Relaxed structures: P-6m2 NbN(10-11) on C2/m MnPS3(001)

8 cells of NbN(10-11) on 3 of MnPS3(001), with [1-210] along [1-10]; the film is strained by +2.2% and +1.9% in the plane and −0.9% along its normal. The learned potential PET-MAD placed the film on the substrate, for up to three pairs of terminations. DFT then relaxed up to 6 Å on each side of the interface, with the rest of the substrate held and the rest of the film rigid, and the same atoms of each slab alone.

The strained slab of P-6m2 NbN(10-11) alone (56 N and 56 Nb atoms), relaxed in r2SCAN+rVV10:
112
Lattice="3.0137 -5.2192 0 12.0548 10.4383 0 0 0 25.6" pbc="T T F"
Nb 4.872 -3.112 7.042
Nb 3.364 -0.501 7.042
Nb 7.508 0.15 7.042
Nb 6.001 2.76 7.042
Nb 10.145 3.412 7.042
Nb 8.638 6.022 7.042
Nb 12.782 6.675 7.042
Nb 11.275 9.283 7.042
N 2.613 -2.676 7.344
N 1.107 -0.066 7.344
N 5.25 0.587 7.344
N 9.394 1.239 7.344
N 3.744 3.196 7.344
N 7.887 3.848 7.344
N 12.031 4.501 7.344
N 10.524 7.11 7.344
Nb 2.966 -4.212 8.86
Nb 1.459 -1.602 8.86
Nb 5.603 -0.95 8.86
Nb 4.096 1.66 8.86
Nb 8.24 2.312 8.86
Nb 12.383 2.965 8.86
Nb 6.733 4.922 8.86
Nb 10.877 5.574 8.86
N 4.893 -3.099 9.165
N 3.386 -0.49 9.165
N 7.529 0.163 9.165
N 6.023 2.772 9.165
N 10.166 3.425 9.165
N 8.66 6.034 9.165
N 12.803 6.687 9.165
N 11.297 9.296 9.165
Nb 3.71 -2.042 10.761
Nb 2.203 0.567 10.761
Nb 6.347 1.22 10.761
Nb 10.491 1.872 10.761
Nb 4.84 3.829 10.761
Nb 8.984 4.482 10.761
Nb 13.128 5.134 10.761
Nb 11.621 7.744 10.761
N 3.014 -4.184 11.075
N 1.507 -1.574 11.075
N 5.651 -0.922 11.075
N 4.144 1.688 11.075
N 8.288 2.34 11.075
N 12.432 2.993 11.075
N 6.781 4.95 11.075
N 10.925 5.602 11.075
Nb 1.812 -3.137 12.642
Nb 5.956 -2.485 12.642
Nb 0.305 -0.528 12.642
Nb 4.449 0.125 12.642
Nb 8.593 0.777 12.642
Nb 7.086 3.386 12.642
Nb 11.23 4.039 12.642
Nb 9.723 6.649 12.642
N 3.759 -2.014 12.963
N 2.252 0.595 12.963
N 6.396 1.248 12.963
N 10.54 1.9 12.963
N 4.889 3.857 12.963
N 9.033 4.51 12.963
N 13.177 5.162 12.963
N 11.67 7.772 12.963
Nb 4.062 -3.581 14.532
Nb 2.555 -0.972 14.532
Nb 6.699 -0.319 14.532
Nb 5.192 2.29 14.532
Nb 9.336 2.943 14.532
Nb 7.829 5.552 14.532
Nb 11.973 6.205 14.532
Nb 10.466 8.814 14.532
N 1.871 -3.106 14.845
N 6.015 -2.454 14.845
N 0.364 -0.496 14.845
N 4.508 0.156 14.845
N 8.652 0.808 14.845
N 7.145 3.418 14.845
N 11.289 4.07 14.845
N 9.782 6.68 14.845
Nb 4.821 -1.405 16.44
Nb 3.314 1.205 16.44
Nb 7.458 1.857 16.44
Nb 11.601 2.51 16.44
Nb 5.951 4.467 16.44
Nb 10.095 5.119 16.44
Nb 14.238 5.772 16.44
Nb 12.732 8.381 16.44
N 4.122 -3.551 16.743
N 2.615 -0.941 16.743
N 6.758 -0.289 16.743
N 5.252 2.321 16.743
N 9.395 2.973 16.743
N 7.889 5.583 16.743
N 12.033 6.235 16.743
N 10.526 8.845 16.743
Nb 2.849 -2.543 18.293
Nb 1.342 0.067 18.293
Nb 5.486 0.719 18.293
Nb 9.63 1.371 18.293
Nb 3.979 3.328 18.293
Nb 8.123 3.981 18.293
Nb 12.267 4.633 18.293
Nb 10.76 7.243 18.293
N 4.988 -1.31 18.547
N 3.481 1.3 18.547
N 7.625 1.952 18.547
N 11.769 2.605 18.547
N 6.118 4.562 18.547
N 10.262 5.214 18.547
N 14.406 5.867 18.547
N 12.899 8.476 18.547
